Relaxed structures: Pnnm FeSe2(010) on P63mc CuI(11-20)

6 cells of FeSe2(010) on 2 of CuI(11-20), with [001] along [0001]; the film is strained by +2.1% and −2.5% in the plane and +0.1% along its normal. The learned potential PET-MAD placed the film on the substrate, for up to three pairs of terminations. DFT then relaxed up to 6 Å on each side of the interface, with the rest of the substrate held and the rest of the film rigid, and the same atoms of each slab alone.

The interface (36 Cu, 48 Fe, 36 I and 96 Se atoms), relaxed in r2SCAN+rVV10:
216
Lattice="6.9639 0 0 0 14.6043 0 0 0 56" pbc="T T F"
I 1.312 2.45 7.538
I 4.803 4.864 7.546
I 1.312 9.752 7.538
I 4.803 12.166 7.546
Cu 3.454 3.116 8.8
Cu 6.943 4.194 8.822
Cu 3.454 10.418 8.8
Cu 6.943 11.496 8.822
Cu 0.102 1.648 9.596
Cu 3.582 5.674 9.596
Cu 0.102 8.95 9.596
Cu 3.582 12.976 9.596
I 4.588 1.029 9.761
I 1.107 6.29 9.764
I 4.588 8.331 9.761
I 1.107 13.592 9.764
Cu 3.58 2.435 11.625
Cu 0.1 4.87 11.618
Cu 3.58 9.737 11.625
Cu 0.1 12.172 11.618
I 1.001 2.471 11.877
I 4.482 4.836 11.875
I 1.001 9.774 11.877
I 4.482 12.139 11.875
Cu 0.002 1.217 13.907
I 4.383 1.217 13.907
I 0.901 6.085 13.907
Cu 3.484 6.085 13.907
Cu 0.002 8.519 13.907
I 4.383 8.519 13.907
I 0.901 13.387 13.907
Cu 3.484 13.387 13.907
I 0.901 2.434 16.015
Cu 3.484 2.434 16.015
Cu 0.002 4.868 16.015
I 4.383 4.868 16.015
I 0.901 9.736 16.015
Cu 3.484 9.736 16.015
Cu 0.002 12.17 16.015
I 4.383 12.17 16.015
Cu 0.002 1.217 18.122
I 4.383 1.217 18.122
I 0.901 6.085 18.122
Cu 3.484 6.085 18.122
Cu 0.002 8.519 18.122
I 4.383 8.519 18.122
I 0.901 13.387 18.122
Cu 3.484 13.387 18.122
Cu 0.046 4.678 20.131
I 4.437 4.851 20.125
I 0.974 9.865 20.111
I 4.453 12.169 20.24
I 0.957 2.286 20.346
Cu 3.537 2.439 20.265
Cu 3.558 9.707 20.288
Cu 0.095 12.326 20.396
Cu 6.954 8.414 21.944
I 0.968 6.041 22.128
Cu 3.529 6.153 22.21
I 4.541 1.19 22.312
Cu 3.519 13.434 22.256
I 4.448 8.573 22.431
I 0.983 13.393 22.615
Cu 0.19 1.349 22.759
I 4.601 4.581 23.946
I 1.079 9.229 24.108
Cu 3.411 10.304 24.311
Cu 0.053 5.303 24.426
Cu 0.108 11.605 24.408
I 4.618 12.629 24.499
Cu 3.849 2.243 24.635
I 1.164 2.959 24.563
Se 6.531 0.958 26.572
Se 3.134 1.105 26.56
Se 3.086 6.076 26.62
Se 6.636 6.083 26.58
Se 3.119 10.716 26.685
Se 6.611 10.949 26.691
Fe 1.304 2.389 27.334
Fe 4.83 2.388 27.432
Fe 1.375 7.309 27.517
Fe 4.846 7.297 27.492
Fe 1.384 12.126 27.518
Fe 4.809 12.14 27.463
Se 6.561 3.843 28.022
Se 3.079 3.865 28.008
Se 6.587 8.717 28.126
Se 3.093 13.56 28.107
Se 6.57 13.608 28.109
Se 3.112 8.714 28.179
Se 1.353 1.439 29.452
Se 4.84 1.432 29.485
Se 1.365 6.283 29.506
Se 4.841 6.276 29.498
Se 1.364 11.158 29.543
Se 4.845 11.174 29.523
Fe 3.093 0.041 30.223
Fe 6.586 0.043 30.246
Fe 3.097 4.896 30.225
Fe 6.585 4.897 30.215
Fe 3.111 9.771 30.278
Fe 6.579 9.775 30.252
Se 1.361 3.486 30.971
Se 4.841 3.491 30.98
Se 1.36 8.366 31.013
Se 4.85 8.363 31.011
Se 1.359 13.248 31.007
Se 4.844 13.247 31
Se 3.104 1.063 32.37
Se 6.586 1.063 32.37
Se 3.104 5.931 32.37
Se 6.586 5.931 32.37
Se 3.104 10.799 32.37
Se 6.586 10.799 32.37
Fe 1.363 2.47 33.118
Fe 4.844 2.47 33.118
Fe 1.363 7.338 33.118
Fe 4.844 7.338 33.118
Fe 1.363 12.206 33.118
Fe 4.844 12.206 33.118
Se 3.103 3.881 33.868
Se 6.585 3.881 33.868
Se 3.103 8.749 33.868
Se 6.585 8.749 33.868
Se 3.103 13.617 33.868
Se 6.585 13.617 33.868
Se 1.361 1.445 35.242
Se 4.843 1.445 35.242
Se 1.361 6.313 35.242
Se 4.843 6.313 35.242
Se 1.361 11.181 35.242
Se 4.843 11.181 35.242
Fe 3.103 0.037 35.993
Fe 6.585 0.037 35.993
Fe 3.103 4.905 35.993
Fe 6.585 4.905 35.993
Fe 3.103 9.773 35.993
Fe 6.585 9.773 35.993
Se 1.363 3.495 36.741
Se 4.845 3.495 36.741
Se 1.363 8.363 36.741
Se 4.845 8.363 36.741
Se 1.363 13.231 36.741
Se 4.845 13.231 36.741
Se 3.104 1.063 38.119
Se 6.586 1.063 38.119
Se 3.104 5.931 38.119
Se 6.586 5.931 38.119
Se 3.104 10.799 38.119
Se 6.586 10.799 38.119
Fe 1.363 2.47 38.867
Fe 4.844 2.47 38.867
Fe 1.363 7.338 38.867
Fe 4.844 7.338 38.867
Fe 1.363 12.206 38.867
Fe 4.844 12.206 38.867
Se 3.103 3.881 39.617
Se 6.585 3.881 39.617
Se 3.103 8.749 39.617
Se 6.585 8.749 39.617
Se 3.103 13.617 39.617
Se 6.585 13.617 39.617
Se 1.361 1.445 40.99
Se 4.843 1.445 40.99
Se 1.361 6.313 40.99
Se 4.843 6.313 40.99
Se 1.361 11.181 40.99
Se 4.843 11.181 40.99
Fe 3.103 0.037 41.742
Fe 6.585 0.037 41.742
Fe 3.103 4.905 41.742
Fe 6.585 4.905 41.742
Fe 3.103 9.773 41.742
Fe 6.585 9.773 41.742
Se 1.363 3.495 42.49
Se 4.845 3.495 42.49
Se 1.363 8.363 42.49
Se 4.845 8.363 42.49
Se 1.363 13.231 42.49
Se 4.845 13.231 42.49
Se 3.102 1.062 43.862
Se 6.584 1.062 43.862
Se 3.102 5.93 43.862
Se 6.584 5.93 43.862
Se 3.102 10.798 43.862
Se 6.584 10.798 43.862
Fe 1.361 2.471 44.607
Fe 4.842 2.471 44.607
Fe 1.361 7.339 44.607
Fe 4.842 7.339 44.607
Fe 1.361 12.207 44.607
Fe 4.842 12.207 44.607
Se 3.1 3.854 45.355
Se 6.582 3.854 45.355
Se 3.1 8.722 45.355
Se 6.582 8.722 45.355
Se 3.1 13.59 45.355
Se 6.582 13.59 45.355
Se 1.359 1.443 46.792
Se 4.841 1.443 46.792
Se 1.359 6.311 46.792
Se 4.841 6.311 46.792
Se 1.359 11.179 46.792
Se 4.841 11.179 46.792
Fe 3.102 4.804 47.357
Fe 6.584 4.804 47.357
Fe 3.102 9.672 47.357
Fe 6.584 9.672 47.357
Fe 3.102 14.54 47.357
Fe 6.584 14.54 47.357
Se 1.357 3.536 48.277
Se 4.839 3.536 48.277
Se 1.357 8.404 48.277
Se 4.839 8.404 48.277
Se 1.357 13.272 48.277
Se 4.839 13.272 48.277

The strained slab of Pnnm FeSe2(010) alone (48 Fe and 96 Se atoms), relaxed in r2SCAN+rVV10:
144
Lattice="6.9639 0 0 0 14.6043 0 0 0 35.84" pbc="T T F"
Se 3.28 1.205 7.067
Se 6.762 1.205 7.067
Se 3.28 6.073 7.067
Se 6.762 6.073 7.067
Se 3.28 10.941 7.068
Se 6.762 10.941 7.068
Fe 1.539 2.465 7.97
Fe 5.021 2.465 7.971
Fe 1.539 7.333 7.97
Fe 5.021 7.333 7.97
Fe 1.539 12.202 7.971
Fe 5.021 12.202 7.971
Se 3.28 3.943 8.571
Se 6.762 3.943 8.571
Se 3.28 8.811 8.572
Se 6.762 8.811 8.572
Se 3.28 13.68 8.572
Se 6.762 13.68 8.572
Se 1.539 1.501 9.992
Se 5.021 1.501 9.992
Se 1.539 6.369 9.992
Se 5.021 6.369 9.992
Se 1.539 11.237 9.992
Se 5.021 11.237 9.992
Fe 3.28 0.114 10.733
Fe 6.762 0.114 10.733
Fe 3.28 4.981 10.733
Fe 6.762 4.982 10.733
Fe 3.28 9.85 10.733
Fe 6.762 9.85 10.733
Se 1.539 3.576 11.489
Se 5.021 3.576 11.489
Se 1.539 8.444 11.489
Se 5.021 8.444 11.489
Se 1.539 13.312 11.489
Se 5.021 13.312 11.489
Se 3.281 1.137 12.861
Se 6.763 1.137 12.861
Se 3.281 6.005 12.861
Se 6.763 6.005 12.861
Se 3.281 10.873 12.861
Se 6.763 10.873 12.861
Fe 1.539 2.544 13.609
Fe 5.021 2.544 13.609
Fe 1.539 7.412 13.609
Fe 5.021 7.412 13.609
Fe 1.539 12.28 13.609
Fe 5.021 12.28 13.609
Se 3.279 3.955 14.358
Se 6.761 3.955 14.358
Se 3.279 8.823 14.358
Se 6.761 8.823 14.358
Se 3.279 13.691 14.358
Se 6.761 13.691 14.358
Se 1.538 1.519 15.732
Se 5.02 1.519 15.732
Se 1.538 6.387 15.732
Se 5.02 6.387 15.732
Se 1.538 11.255 15.732
Se 5.02 11.255 15.732
Fe 3.279 0.111 16.484
Fe 6.761 0.111 16.484
Fe 3.279 4.979 16.484
Fe 6.761 4.979 16.484
Fe 3.279 9.847 16.484
Fe 6.761 9.847 16.484
Se 1.539 3.569 17.232
Se 5.021 3.569 17.232
Se 1.539 8.437 17.232
Se 5.021 8.437 17.232
Se 1.539 13.305 17.232
Se 5.021 13.305 17.232
Se 3.281 1.137 18.609
Se 6.763 1.137 18.609
Se 3.281 6.005 18.609
Se 6.763 6.005 18.609
Se 3.281 10.873 18.609
Se 6.763 10.873 18.609
Fe 1.539 2.544 19.357
Fe 5.021 2.544 19.357
Fe 1.539 7.412 19.357
Fe 5.021 7.412 19.357
Fe 1.539 12.28 19.357
Fe 5.021 12.28 19.357
Se 3.279 3.955 20.107
Se 6.761 3.955 20.107
Se 3.279 8.823 20.107
Se 6.761 8.823 20.107
Se 3.279 13.691 20.107
Se 6.761 13.691 20.107
Se 1.538 1.519 21.481
Se 5.02 1.519 21.481
Se 1.538 6.387 21.481
Se 5.02 6.387 21.481
Se 1.538 11.255 21.481
Se 5.02 11.255 21.481
Fe 3.279 0.111 22.232
Fe 6.761 0.111 22.232
Fe 3.279 4.979 22.232
Fe 6.761 4.979 22.232
Fe 3.279 9.847 22.232
Fe 6.761 9.847 22.232
Se 1.539 3.569 22.98
Se 5.021 3.569 22.98
Se 1.539 8.437 22.98
Se 5.021 8.437 22.98
Se 1.539 13.305 22.98
Se 5.021 13.305 22.98
Se 3.279 1.135 24.352
Se 6.76 1.135 24.352
Se 3.279 6.003 24.352
Se 6.76 6.003 24.352
Se 3.279 10.871 24.352
Se 6.76 10.871 24.352
Fe 1.537 2.544 25.098
Fe 5.019 2.544 25.098
Fe 1.537 7.412 25.098
Fe 5.019 7.412 25.098
Fe 1.537 12.281 25.098
Fe 5.019 12.281 25.098
Se 3.276 3.928 25.845
Se 6.758 3.928 25.845
Se 3.276 8.796 25.845
Se 6.758 8.796 25.845
Se 3.276 13.664 25.845
Se 6.758 13.664 25.845
Se 1.535 1.517 27.282
Se 5.017 1.517 27.282
Se 1.535 6.385 27.282
Se 5.017 6.385 27.282
Se 1.535 11.253 27.282
Se 5.017 11.253 27.282
Fe 3.278 0.01 27.847
Fe 6.76 0.01 27.847
Fe 3.278 4.878 27.847
Fe 6.76 4.878 27.847
Fe 3.278 9.746 27.847
Fe 6.76 9.746 27.847
Se 1.533 3.609 28.767
Se 5.015 3.609 28.767
Se 1.533 8.477 28.767
Se 5.015 8.477 28.767
Se 1.533 13.346 28.767
Se 5.015 13.346 28.767
